Relaxed structures from a DFT study of the midpoint of the slip by 1/6[11-2] on (111) in a random fcc Cu0.917Pt0.083 alloy

They can include metastable forms and reference structures, such as a clean host or a free molecule. Learned potentials proposed many of the starting structures, and made any amorphous part.

The alloy (Cu66Pt6), relaxed in r2SCAN with the slip held at 50% of its length:
72
Lattice="7.6704 -4.4285 0 0 8.857 0 -0.6392 0.369 12.5816" pbc="T T T"
Cu 4.448 -1.12 1.104
Cu 3.157 5.522 1.137
Cu 7.054 -1.139 1.204
Cu 0.648 1.094 1.203
Pt 5.74 1.115 1.167
Cu 1.9 3.332 1.212
Cu 7.044 3.327 1.2
Cu 4.438 3.368 1.205
Cu 0.659 5.517 1.215
Cu 5.778 5.505 1.151
Cu 3.156 1.154 1.258
Cu 1.891 7.721 1.253
Pt 4.443 6.25 3.217
Cu 7.067 -2.605 3.251
Cu 3.18 -0.342 3.275
Cu 5.766 -0.343 3.287
Cu 1.906 1.851 3.29
Cu 4.455 1.86 3.317
Cu 7.043 1.858 3.315
Cu 3.154 4.027 3.291
Cu 5.766 4.019 3.278
Cu 0.636 4.058 3.295
Cu 1.874 6.266 3.297
Cu 0.641 8.481 3.283
Cu 1.951 0.358 5.316
Cu 0.692 2.617 5.335
Cu 7.037 4.743 5.328
Pt 5.787 -1.824 5.412
Cu 4.471 0.406 5.377
Cu 7.066 0.416 5.385
Cu 3.2 2.582 5.373
Cu 5.752 2.579 5.378
Cu 1.922 4.809 5.38
Cu 4.462 4.755 5.386
Cu 0.646 7.014 5.374
Cu 3.172 7.015 5.389
Pt 0.68 1.087 7.406
Cu 3.243 1.107 7.448
Cu 1.944 7.713 7.449
Cu 4.467 -1.097 7.491
Cu 7.071 -1.037 7.481
Cu 5.758 1.114 7.456
Cu 4.47 3.309 7.453
Cu 7.018 3.276 7.45
Cu 1.956 3.362 7.457
Cu 3.195 5.534 7.461
Cu 5.716 5.486 7.472
Cu 0.658 5.555 7.463
Cu 3.197 -0.374 9.509
Cu 5.74 -0.328 9.533
Cu 7.032 1.833 9.538
Cu 1.961 1.889 9.548
Cu 4.478 1.855 9.522
Cu 5.729 4.027 9.536
Cu 3.206 4.068 9.547
Cu 1.917 6.265 9.54
Cu 4.433 6.274 9.539
Cu 0.624 8.431 9.547
Pt 7 -2.556 9.597
Cu 0.661 4.108 9.562
Cu 4.497 0.362 11.547
Cu 7.024 0.378 11.65
Cu 3.225 2.606 11.646
Cu 5.767 2.604 11.567
Cu 1.918 4.783 11.626
Cu 4.467 4.792 11.62
Cu 0.629 6.971 11.643
Cu 3.203 6.96 11.591
Cu 5.712 -1.818 11.669
Pt 1.923 0.356 11.664
Cu 0.631 2.63 11.684
Cu 6.981 4.792 11.678

The alloy (Cu66Pt6), relaxed in r2SCAN with the slip held at 50% of its length:
72
Lattice="7.6704 -4.4285 0 0 8.857 0 0 -0.7381 12.5783" pbc="T T T"
Cu 6.415 -3.691 1.043
Cu 3.783 5.153 1.023
Cu 2.542 -1.512 1.149
Cu 5.083 -1.531 1.131
Cu 0.009 2.915 1.124
Cu 2.549 2.959 1.125
Cu 5.094 3.016 1.128
Cu 1.281 5.146 1.121
Cu 0.015 7.416 1.12
Cu 1.277 0.746 1.153
Pt 6.379 0.737 1.176
Cu 3.814 0.757 1.188
Cu 6.4 -1.407 3.249
Cu 0.018 0.732 3.222
Pt 5.084 5.133 3.173
Cu 2.531 5.174 3.248
Cu 3.816 -1.437 3.273
Cu 2.537 0.732 3.283
Cu 3.799 2.891 3.276
Cu 6.403 2.879 3.26
Cu 1.279 2.96 3.264
Cu 0.037 5.179 3.341
Cu 1.281 7.377 3.263
Cu 5.075 0.739 3.358
Cu 2.59 -0.751 5.307
Cu 1.325 1.516 5.314
Cu 2.564 3.707 5.346
Cu 0.004 8.067 5.303
Pt 6.419 -2.931 5.381
Cu 5.111 -0.706 5.382
Cu 3.831 1.474 5.38
Cu 6.393 1.471 5.382
Cu 5.102 3.647 5.362
Cu 0.033 3.736 5.374
Cu 1.299 5.909 5.363
Cu 3.817 5.905 5.361
Pt 1.318 -0.019 7.384
Cu 3.883 -0.002 7.445
Cu 5.109 2.201 7.446
Cu 7.66 2.17 7.437
Cu 2.59 2.261 7.436
Cu 1.297 4.449 7.443
Cu 3.835 4.427 7.438
Cu 6.355 4.378 7.45
Cu 2.593 6.607 7.433
Cu 5.109 -2.207 7.476
Cu 6.398 0.007 7.455
Cu 0.031 2.283 7.458
Cu 3.848 -1.48 9.501
Cu 6.368 -1.433 9.531
Cu 5.119 0.743 9.529
Cu 7.669 0.727 9.526
Cu 2.602 0.784 9.521
Cu 6.368 2.91 9.529
Cu 1.298 3.001 9.53
Cu 3.845 2.964 9.521
Cu 2.559 5.16 9.517
Cu 5.068 5.17 9.524
Cu 1.267 7.322 9.518
Pt 7.636 -3.663 9.573
Cu 6.352 -2.932 11.643
Pt 2.567 -0.74 11.624
Cu 5.13 -0.741 11.602
Cu 3.857 1.514 11.621
Cu 6.388 1.483 11.604
Cu 0.003 3.682 11.597
Cu 2.551 3.685 11.588
Cu 5.109 3.692 11.586
Cu 7.643 3.662 11.633
Cu 1.263 5.86 11.611
Cu 3.833 5.877 11.595
Cu 1.281 1.52 11.654

The alloy (Cu66Pt6), relaxed in r2SCAN with the slip held at 50% of its length:
72
Lattice="7.6704 -4.4285 0 0 8.857 0 0.6392 0.369 12.5749" pbc="T T T"
Cu 5.081 -1.495 1.086
Cu 7.681 -1.497 1.098
Cu 1.263 0.737 1.127
Cu 3.808 0.756 1.145
Pt 6.384 0.752 1.088
Cu 2.548 2.952 1.114
Cu 5.096 2.99 1.122
Cu 7.68 2.977 1.114
Cu 1.298 5.149 1.101
Cu 3.815 5.148 1.097
Cu 6.386 5.156 1.098
Cu 2.544 7.345 1.132
Cu 7.715 -2.973 3.13
Cu 3.816 -0.727 3.194
Cu 6.402 -0.693 3.172
Cu 2.542 1.47 3.182
Cu 5.086 1.494 3.23
Cu 7.684 1.498 3.222
Cu 3.781 3.649 3.209
Cu 1.259 3.684 3.189
Cu 6.417 3.669 3.226
Cu 2.506 5.886 3.196
Pt 5.099 5.889 3.235
Cu 1.294 8.106 3.181
Pt 7.044 -1.843 5.318
Cu 0.629 0.318 5.281
Cu 3.228 0.374 5.279
Cu 5.757 0.394 5.341
Cu 1.986 2.631 5.288
Cu 0.689 4.838 5.341
Cu 3.222 4.824 5.341
Cu 1.917 7.019 5.33
Cu 4.431 -1.822 5.409
Cu 4.49 2.584 5.354
Cu 7.029 2.563 5.357
Cu 5.737 4.735 5.42
Cu 6.998 -3.362 7.44
Cu 3.215 -1.136 7.431
Pt 1.954 1.094 7.359
Cu 4.527 1.099 7.416
Cu 7.042 1.107 7.421
Cu 5.754 3.301 7.449
Cu 0.666 3.382 7.42
Cu 3.238 3.367 7.419
Cu 1.938 5.557 7.421
Cu 0.622 7.711 7.414
Cu 5.754 -1.103 7.453
Cu 4.471 5.535 7.457
Cu 5.709 -2.578 9.523
Cu 1.895 -0.425 9.498
Cu 4.486 -0.379 9.479
Cu 7.011 -0.331 9.5
Cu 5.76 1.847 9.501
Cu 3.244 1.887 9.497
Cu 7.004 4.03 9.517
Cu 1.947 4.107 9.508
Cu 4.486 4.07 9.522
Cu 0.634 6.264 9.496
Cu 3.194 6.268 9.518
Pt 0.607 1.875 9.561
Cu 4.47 -1.882 11.597
Cu 6.996 -1.833 11.639
Cu 0.598 0.35 11.639
Pt 3.196 0.359 11.597
Cu 5.765 0.362 11.552
Cu 1.928 2.626 11.633
Cu 4.496 2.618 11.6
Cu 7.025 2.606 11.555
Cu 0.655 4.786 11.555
Cu 3.207 4.796 11.601
Cu 5.746 4.803 11.602
Cu 1.895 6.97 11.592

The alloy (Cu66Pt6), relaxed in r2SCAN with the slip held at 50% of its length:
72
Lattice="7.6704 -4.4285 0 0 8.857 0 -0.6392 0.369 12.5814" pbc="T T T"
Cu 3.803 5.143 1.042
Cu 5.077 -1.482 1.057
Cu 1.261 0.744 1.129
Pt 6.387 0.742 1.097
Cu 3.808 0.76 1.126
Cu 0.005 2.928 1.102
Cu 2.546 2.951 1.093
Cu 5.093 2.984 1.085
Cu 1.301 5.152 1.084
Cu 6.396 5.151 1.059
Cu 0.018 7.4 1.093
Cu 2.546 7.354 1.113
Pt 5.078 5.881 3.14
Cu 1.293 -0.747 3.169
Cu 3.801 -0.707 3.196
Cu 6.399 -0.714 3.215
Cu 0.026 1.464 3.157
Cu 2.558 1.474 3.172
Cu 5.088 1.487 3.213
Cu 6.403 3.646 3.166
Cu 1.279 3.697 3.167
Cu 3.801 3.652 3.174
Cu 0.02 5.918 3.213
Cu 2.515 5.901 3.173
Cu 1.353 2.257 5.183
Cu 0.014 8.78 5.183
Cu 3.795 -2.191 5.292
Cu 2.543 0.019 5.278
Cu 5.088 0.039 5.285
Cu 3.848 2.218 5.267
Cu 6.397 2.193 5.264
Cu 2.577 4.446 5.255
Cu 5.113 4.384 5.296
Cu 0.043 4.463 5.289
Cu 1.29 6.637 5.264
Pt 6.427 -2.202 5.35
Pt 0.687 1.085 7.326
Cu 4.499 -1.116 7.408
Cu 3.261 1.092 7.405
Cu 5.756 1.123 7.414
Cu 4.46 3.308 7.417
Cu 7.013 3.288 7.388
Cu 1.948 3.359 7.389
Cu 3.187 5.531 7.416
Cu 0.648 5.566 7.419
Cu 1.97 7.705 7.4
Cu 7.059 -1.015 7.476
Cu 5.691 5.485 7.469
Cu 3.209 -0.377 9.46
Cu 5.724 -0.328 9.499
Cu 7.025 1.837 9.489
Cu 1.965 1.886 9.478
Cu 4.476 1.852 9.49
Cu 5.726 4.02 9.508
Cu 0.671 4.109 9.513
Cu 3.205 4.073 9.492
Cu 1.917 6.269 9.496
Cu 4.425 6.283 9.507
Cu 0.627 8.429 9.472
Pt 7.008 -2.562 9.552
Cu 4.486 0.369 11.547
Cu 5.72 -1.831 11.624
Pt 1.915 0.365 11.584
Cu 7.045 0.358 11.558
Cu 0.645 2.626 11.631
Cu 3.213 2.621 11.581
Cu 5.749 2.596 11.553
Cu 1.927 4.795 11.578
Cu 4.469 4.801 11.575
Cu 6.995 4.769 11.624
Cu 0.623 6.969 11.577
Cu 3.191 6.98 11.573

The alloy (Cu66Pt6), relaxed in r2SCAN with the slip held at 50% of its length:
72
Lattice="7.6704 -4.4285 0 0 8.857 0 0 -0.7381 12.5873" pbc="T T T"
Cu 6.4 -3.708 1.042
Cu 5.076 -1.482 1.032
Cu 3.804 5.14 1.02
Cu 2.545 -1.508 1.098
Cu 1.262 0.742 1.113
Pt 6.386 0.748 1.078
Cu 3.806 0.764 1.109
Cu 0.005 2.929 1.088
Cu 2.545 2.953 1.081
Cu 5.095 2.987 1.068
Cu 1.3 5.149 1.069
Cu 0.019 7.398 1.075
Pt 5.079 -2.979 3.112
Cu 0.032 1.459 3.141
Cu 1.286 -0.745 3.154
Cu 3.813 -0.711 3.155
Cu 6.403 -0.711 3.186
Cu 2.551 1.481 3.16
Cu 5.085 1.491 3.2
Cu 6.406 3.647 3.156
Cu 1.277 3.692 3.163
Cu 3.797 3.652 3.161
Cu 0.018 5.922 3.197
Cu 2.513 5.897 3.16
Cu 0.008 -0.057 5.204
Cu 2.592 -0.006 5.19
Cu 1.331 2.256 5.21
Cu 1.286 6.644 5.245
Cu 3.813 -2.208 5.266
Pt 6.432 -2.194 5.305
Cu 5.107 0.036 5.264
Cu 3.835 2.215 5.256
Cu 6.388 2.205 5.258
Cu 2.561 4.443 5.253
Cu 5.1 4.379 5.266
Cu 0.036 4.474 5.269
Cu 6.356 -3.751 7.344
Cu 2.588 -1.513 7.317
Pt 1.324 0.733 7.275
Cu 3.881 0.736 7.334
Cu 6.4 0.743 7.345
Cu 5.109 2.933 7.335
Cu 7.66 2.909 7.324
Cu 2.589 3.002 7.34
Cu 1.296 5.193 7.342
Cu 3.836 5.167 7.338
Cu 5.112 -1.47 7.379
Cu 0.027 3.015 7.4
Cu 1.27 7.33 9.441
Pt 7.633 -3.676 9.549
Cu 3.836 -1.476 9.456
Cu 6.368 -1.433 9.498
Cu 5.118 0.746 9.473
Cu 2.6 0.783 9.493
Cu 6.372 2.915 9.472
Cu 1.307 2.995 9.5
Cu 3.848 2.967 9.481
Cu 0 5.151 9.469
Cu 2.556 5.158 9.473
Cu 5.068 5.176 9.485
Cu 5.124 -0.735 11.536
Cu 6.391 1.492 11.533
Cu 0.015 3.682 11.549
Cu 6.355 -2.939 11.619
Pt 2.551 -0.748 11.579
Cu 1.28 1.519 11.625
Cu 3.854 1.515 11.575
Cu 2.566 3.687 11.563
Cu 5.113 3.694 11.555
Cu 7.635 3.661 11.613
Cu 1.263 5.862 11.561
Cu 3.831 5.87 11.556

The alloy (Cu66Pt6), relaxed in r2SCAN with the slip held at 50% of its length:
72
Lattice="7.6704 -4.4285 0 0 8.857 0 0.6392 0.369 12.582" pbc="T T T"
Cu 5.068 -1.474 1.03
Cu 2.538 2.944 1.037
Cu 5.093 2.987 1.045
Cu 3.796 5.141 0.995
Cu 6.395 5.15 1.043
Cu 7.686 -1.503 1.07
Cu 1.268 0.744 1.095
Pt 6.394 0.745 1.073
Cu 3.806 0.766 1.087
Cu 7.69 2.966 1.089
Cu 1.303 5.145 1.062
Cu 2.546 7.355 1.081
Cu 7.704 -2.972 3.128
Cu 3.81 -0.708 3.146
Cu 2.552 1.483 3.139
Cu 1.281 3.688 3.143
Cu 3.793 3.652 3.133
Cu 2.51 5.902 3.148
Pt 5.073 5.878 3.099
Cu 1.287 8.116 3.149
Cu 6.406 -0.716 3.174
Cu 5.09 1.49 3.184
Cu 7.692 1.492 3.194
Cu 6.402 3.647 3.151
Cu 2.586 -0.003 5.186
Cu 5.111 0.036 5.247
Cu 1.333 2.249 5.193
Cu 3.84 2.216 5.226
Cu 2.562 4.445 5.227
Cu 7.675 4.37 5.198
Cu 1.287 6.648 5.242
Pt 6.428 -2.199 5.289
Cu 7.709 0.043 5.252
Cu 6.392 2.204 5.253
Cu 5.099 4.382 5.254
Cu 3.808 6.653 5.256
Pt 1.309 0.718 7.277
Cu 3.884 0.739 7.304
Cu 6.402 0.74 7.336
Cu 5.109 2.935 7.317
Cu 7.661 2.91 7.332
Cu 2.594 2.997 7.291
Cu 6.358 5.112 7.348
Cu 1.297 5.191 7.32
Cu 3.831 5.166 7.316
Cu 2.583 7.352 7.318
Cu 5.112 -1.47 7.356
Cu 7.708 -1.41 7.363
Cu 3.849 -0.75 9.354
Cu 6.374 -0.712 9.426
Cu 2.606 1.533 9.363
Cu 5.113 1.474 9.401
Cu 7.668 1.47 9.409
Cu 6.35 3.644 9.404
Cu 1.319 3.749 9.401
Cu 3.84 3.7 9.389
Cu 2.554 5.913 9.407
Cu 5.054 5.89 9.395
Pt 7.637 -2.936 9.5
Cu 1.282 8.088 9.464
Cu 4.469 -1.875 11.526
Pt 3.196 0.364 11.537
Cu 5.775 0.388 11.527
Cu 1.884 2.595 11.532
Cu 4.495 2.625 11.535
Cu 7.041 2.603 11.523
Cu 0.652 4.785 11.53
Cu 3.191 4.778 11.527
Cu 5.762 4.813 11.526
Cu 7 -1.809 11.637
Cu 0.611 0.336 11.646
Cu 1.903 6.958 11.575

The alloy (Cu66Pt6), relaxed in r2SCAN with the slip held at 50% of its length:
72
Lattice="7.6709 -4.4288 0 0 8.8576 0 -0.6392 0.3691 12.5821" pbc="T T T"
Cu 1.965 3.308 1.131
Cu 5.747 -3.314 1.204
Cu 1.943 -1.069 1.175
Cu 4.477 -1.128 1.208
Cu 7.01 -1.13 1.183
Cu 0.624 1.121 1.156
Cu 3.226 1.088 1.156
Cu 4.506 3.321 1.19
Cu 3.245 5.535 1.182
Pt 0.65 5.552 1.168
Cu 5.716 1.072 1.282
Cu 7.034 3.4 1.296
Cu 3.235 4.084 3.243
Cu 4.485 -2.582 3.288
Cu 6.996 -2.601 3.283
Cu 3.226 -0.395 3.264
Cu 5.751 -0.393 3.297
Pt 1.921 1.835 3.258
Cu 4.508 1.848 3.289
Cu 7.017 1.848 3.324
Cu 0.601 4.056 3.273
Cu 5.741 4.065 3.307
Cu 1.946 6.315 3.276
Cu 0.619 8.466 3.298
Cu 1.87 0.313 5.338
Cu 4.498 0.35 5.329
Cu 3.236 2.593 5.348
Cu 5.757 -1.854 5.374
Cu 3.218 -1.816 5.369
Cu 6.996 0.357 5.379
Cu 0.602 2.554 5.395
Cu 5.756 2.585 5.372
Pt 1.915 4.812 5.378
Cu 4.506 4.815 5.376
Cu 7.007 4.786 5.379
Cu 0.599 7.026 5.381
Pt 3.147 1.068 7.394
Cu 5.775 1.09 7.43
Cu 4.479 3.36 7.434
Cu 5.751 -3.317 7.462
Cu 4.491 -1.146 7.456
Cu 7.02 -1.117 7.462
Cu 0.578 1.091 7.459
Cu 1.883 3.332 7.493
Cu 7.011 3.322 7.459
Cu 0.609 5.538 7.493
Cu 3.214 5.549 7.488
Cu 1.875 7.703 7.453
Cu 4.478 -2.585 9.546
Cu 7.026 -2.58 9.542
Cu 0.637 -0.364 9.53
Cu 5.77 -0.412 9.545
Cu 7.068 1.846 9.53
Cu 0.638 4.058 9.538
Cu 5.766 4.105 9.539
Cu 1.928 6.271 9.534
Cu 3.179 -0.418 9.561
Cu 1.867 1.853 9.557
Pt 4.468 1.851 9.557
Cu 3.171 4.106 9.552
Cu 7.065 -4.027 11.633
Cu 5.762 -1.862 11.632
Cu 3.22 -1.837 11.628
Cu 7.054 0.307 11.579
Cu 1.933 0.383 11.613
Cu 0.639 2.581 11.609
Cu 1.915 4.823 11.622
Cu 4.453 4.843 11.638
Cu 0.72 7.048 11.564
Cu 4.47 0.338 11.687
Cu 3.146 2.626 11.655
Pt 5.798 2.606 11.733

The alloy (Cu66Pt6), relaxed in r2SCAN with the slip held at 50% of its length:
72
Lattice="7.6709 -4.4288 0 0 8.8576 0 0 -0.7381 12.5816" pbc="T T T"
Cu 1.264 0.76 1.034
Cu 6.383 -3.682 1.106
Cu 5.122 -1.495 1.111
Cu 7.658 -1.522 1.094
Cu 2.586 -1.416 1.131
Cu 3.882 0.733 1.054
Cu 2.58 2.911 1.121
Cu 3.865 5.17 1.142
Cu 6.384 0.693 1.168
Cu 5.115 2.966 1.174
Pt 1.286 5.175 1.16
Cu 0.017 7.464 1.186
Cu 7.646 -3.709 3.234
Cu 6.395 -1.477 3.245
Pt 2.554 0.721 3.209
Cu 1.244 2.992 3.23
Cu 3.87 -1.522 3.257
Cu 5.13 0.738 3.258
Cu 7.631 0.741 3.341
Cu 6.386 2.947 3.294
Cu 3.863 2.997 3.259
Cu 2.594 5.2 3.317
Cu 5.142 5.17 3.269
Cu 1.26 7.319 3.278
Cu 6.407 -2.953 5.34
Cu 2.511 -0.794 5.309
Cu 5.141 -0.758 5.301
Cu 3.865 1.479 5.321
Cu 7.635 -0.751 5.361
Cu 1.246 1.448 5.36
Cu 6.383 1.482 5.363
Pt 2.55 3.696 5.39
Cu 5.147 3.714 5.362
Cu 7.649 3.683 5.35
Cu 1.234 5.917 5.387
Cu 3.864 5.931 5.373
Cu 5.139 -2.251 7.436
Cu 7.667 -2.225 7.438
Cu 1.218 -0.02 7.433
Pt 3.786 -0.043 7.369
Cu 6.417 -0.016 7.412
Cu 7.645 2.218 7.445
Cu 5.108 2.257 7.413
Cu 6.39 4.439 7.439
Cu 2.52 2.216 7.489
Cu 1.247 4.431 7.491
Cu 3.851 4.444 7.489
Cu 2.514 6.594 7.45
Cu 7.669 -3.682 9.515
Cu 3.818 -1.53 9.542
Cu 6.421 -1.517 9.521
Cu 2.506 0.741 9.541
Pt 5.108 0.741 9.528
Cu 1.274 2.954 9.537
Cu 3.809 2.998 9.544
Cu 6.403 3.004 9.51
Cu 0.041 5.168 9.519
Cu 2.558 5.164 9.545
Cu 5.115 5.169 9.534
Cu 1.274 7.38 9.522
Cu 6.395 -2.961 11.603
Cu 5.125 -0.787 11.63
Cu 0.027 -0.687 11.593
Cu 2.573 -0.729 11.595
Cu 1.282 1.487 11.59
Cu 3.805 1.5 11.638
Cu 0.015 3.653 11.597
Cu 2.568 3.692 11.609
Cu 5.095 3.732 11.625
Cu 1.337 5.943 11.608
Cu 3.845 5.904 11.625
Pt 6.436 1.512 11.689

The alloy (Cu66Pt6), relaxed in r2SCAN with the slip held at 50% of its length:
72
Lattice="7.6709 -4.4288 0 0 8.8576 0 0.6392 0.3691 12.5844" pbc="T T T"
Cu 5.125 -1.488 1.102
Cu 7.664 -1.516 1.114
Cu 1.275 0.743 1.075
Cu 3.856 0.73 1.069
Cu 6.373 0.698 1.139
Cu 2.577 2.948 1.059
Cu 5.11 2.974 1.126
Pt 1.284 5.17 1.115
Cu 3.874 5.19 1.082
Cu 6.393 5.164 1.111
Cu 2.588 7.425 1.094
Cu 7.691 3.005 1.181
Cu 3.869 3.72 3.117
Cu 7.624 -2.985 3.197
Cu 3.874 -0.753 3.175
Cu 6.395 -0.77 3.188
Pt 2.557 1.483 3.193
Cu 5.154 1.462 3.155
Cu 7.651 1.472 3.249
Cu 6.373 3.677 3.214
Cu 5.117 5.901 3.193
Cu 2.582 5.963 3.174
Cu 1.259 8.102 3.218
Cu 1.26 3.702 3.266
Cu 4.488 2.571 5.246
Cu 4.507 -1.815 5.332
Cu 7.049 -1.834 5.339
Cu 3.133 0.286 5.324
Cu 0.619 0.365 5.349
Cu 5.777 0.364 5.278
Cu 7.029 2.599 5.342
Pt 3.204 4.801 5.33
Cu 5.8 4.83 5.34
Cu 1.88 2.555 5.416
Cu 0.602 4.796 5.382
Cu 1.872 7.007 5.351
Pt 4.421 1.076 7.344
Cu 7.03 -3.314 7.433
Cu 3.157 -1.16 7.429
Cu 5.771 -1.138 7.418
Cu 1.855 1.082 7.449
Cu 7.053 1.093 7.402
Cu 5.746 3.363 7.382
Cu 0.62 7.744 7.426
Cu 0.627 3.311 7.454
Cu 3.165 3.334 7.463
Cu 1.898 5.532 7.464
Cu 4.491 5.551 7.453
Cu 5.753 -2.579 9.515
Cu 1.913 -0.372 9.515
Cu 4.451 -0.413 9.521
Cu 7.05 -0.411 9.52
Pt 5.749 1.849 9.505
Cu 0.634 1.851 9.524
Cu 3.145 1.853 9.531
Cu 1.913 4.058 9.523
Cu 4.454 4.105 9.513
Cu 7.049 4.109 9.495
Cu 0.684 6.267 9.499
Cu 3.2 6.274 9.514
Cu 7.034 -1.855 11.608
Cu 4.488 -1.836 11.592
Cu 5.749 0.329 11.622
Cu 0.673 0.417 11.608
Cu 3.206 0.383 11.593
Cu 1.917 2.587 11.595
Cu 4.445 2.604 11.615
Cu 0.647 4.751 11.583
Cu 3.211 4.803 11.567
Cu 5.745 4.841 11.598
Cu 1.979 7.049 11.58
Pt 7.08 2.615 11.666

The alloy (Cu66Pt6), relaxed in r2SCAN with the slip held at 50% of its length:
72
Lattice="7.6709 -4.4288 0 0 8.8576 0 -0.6392 0.3691 12.5779" pbc="T T T"
Cu 1.268 0.741 1.048
Cu 2.579 2.953 1.046
Cu 5.13 -1.491 1.093
Cu 2.593 -1.438 1.082
Cu 3.863 0.725 1.054
Cu 6.37 0.702 1.132
Cu -0.012 2.919 1.099
Cu 5.106 2.971 1.134
Pt 1.29 5.178 1.098
Cu 3.876 5.186 1.09
Cu 6.393 5.165 1.098
Cu 0.015 7.432 1.144
Pt 2.559 1.467 3.149
Cu 5.132 -2.949 3.181
Cu 3.876 -0.769 3.161
Cu 6.386 -0.753 3.196
Cu -0.034 1.462 3.189
Cu 5.155 1.464 3.174
Cu 1.232 3.688 3.21
Cu 3.864 3.729 3.157
Cu 6.392 3.691 3.19
Cu -0.024 5.908 3.211
Cu 2.584 5.947 3.194
Cu 1.254 8.09 3.165
Cu 2.523 -0.088 5.189
Cu 3.899 2.226 5.206
Cu 3.859 -2.199 5.278
Cu 6.39 -2.211 5.278
Cu 5.099 -0.008 5.269
Cu 1.255 2.182 5.323
Cu 6.394 2.22 5.258
Cu -0.062 4.433 5.287
Pt 2.554 4.444 5.318
Cu 5.164 4.445 5.255
Cu 1.226 6.657 5.26
Cu -0.011 8.852 5.271
Pt 3.13 1.078 7.308
Cu 4.5 -1.139 7.421
Cu 7.024 -1.119 7.42
Cu 0.554 1.092 7.436
Cu 5.798 1.081 7.369
Cu 7.018 3.311 7.397
Cu 4.465 3.358 7.357
Cu 0.649 5.524 7.404
Cu 5.741 5.54 7.416
Cu 1.879 7.71 7.398
Cu 1.859 3.33 7.489
Cu 3.217 5.565 7.485
Cu 4.48 -2.576 9.518
Cu 7.023 -2.573 9.506
Cu 3.171 -0.413 9.5
Cu 5.777 -0.409 9.504
Cu 1.867 1.847 9.517
Pt 4.47 1.839 9.476
Cu 7.08 1.839 9.464
Cu 0.629 4.066 9.51
Cu 3.179 4.1 9.508
Cu 5.768 4.104 9.47
Cu 1.918 6.279 9.499
Cu 0.633 8.488 9.49
Cu 7.063 -4.013 11.578
Cu 5.76 -1.853 11.595
Cu 3.211 -1.838 11.583
Cu 4.473 0.326 11.604
Cu 7.041 0.329 11.564
Cu 1.929 0.379 11.572
Cu 0.64 2.591 11.575
Cu 3.168 2.6 11.6
Pt 5.792 2.615 11.64
Cu 1.936 4.804 11.551
Cu 4.466 4.84 11.592
Cu 0.697 7.05 11.553

The alloy (Cu66Pt6), relaxed in r2SCAN with the slip held at 50% of its length:
72
Lattice="7.6709 -4.4288 0 0 8.8576 0 0 -0.7381 12.5883" pbc="T T T"
Cu 1.274 0.742 1.032
Cu 3.865 0.728 1.033
Cu 2.581 2.953 1.026
Cu 6.394 -3.694 1.083
Cu 5.126 -1.496 1.068
Cu 7.658 -1.513 1.07
Cu 2.592 -1.434 1.057
Cu 6.369 0.698 1.119
Cu 5.107 2.975 1.121
Pt 1.285 5.179 1.069
Cu 3.872 5.184 1.068
Cu 0.017 7.436 1.14
Cu 3.872 -0.764 3.137
Pt 2.564 1.464 3.135
Cu 3.869 3.725 3.136
Cu 7.639 -2.974 3.166
Cu 5.13 -2.949 3.164
Cu 1.253 -0.764 3.163
Cu 6.391 -0.762 3.162
Cu 5.153 1.472 3.159
Cu 7.647 1.481 3.199
Cu 1.234 3.682 3.169
Cu 6.385 3.694 3.186
Cu 2.581 5.955 3.16
Cu 3.862 -2.186 5.245
Cu 2.501 -0.063 5.202
Cu 5.137 -0.021 5.196
Cu 3.879 2.234 5.218
Cu 7.645 -4.442 5.262
Cu 6.399 -2.224 5.261
Cu 7.635 -0.014 5.251
Cu 1.249 2.181 5.284
Cu 6.39 2.219 5.252
Cu 5.147 4.447 5.266
Pt 2.558 4.45 5.262
Cu 1.231 6.657 5.258
Pt 3.77 0.717 7.246
Cu 2.517 -1.533 7.324
Cu 5.131 -1.505 7.34
Cu 7.663 -1.487 7.348
Cu 1.219 0.714 7.348
Cu 6.416 0.728 7.285
Cu 7.649 2.946 7.34
Cu 5.12 2.977 7.347
Cu 6.389 -3.692 7.363
Cu 2.523 2.975 7.379
Cu 1.251 5.167 7.368
Cu 3.856 5.181 7.381
Cu 7.669 -3.684 9.498
Cu 3.81 -1.525 9.467
Cu 6.409 -1.534 9.49
Pt 5.118 0.723 9.482
Cu 2.512 0.755 9.505
Cu 1.27 2.953 9.489
Cu 3.819 3 9.486
Cu 6.409 3.009 9.482
Cu 0.034 5.167 9.466
Cu 2.554 5.169 9.477
Cu 5.114 5.166 9.499
Cu 1.277 7.393 9.473
Cu 0.006 3.645 11.546
Cu 2.572 3.699 11.534
Cu 1.337 5.95 11.541
Cu 6.396 -2.966 11.582
Cu 5.112 -0.784 11.599
Cu 0.033 -0.692 11.579
Cu 2.573 -0.721 11.553
Cu 1.279 1.482 11.565
Cu 3.81 1.499 11.589
Cu 5.103 3.732 11.584
Cu 3.847 5.912 11.566
Pt 6.435 1.504 11.651
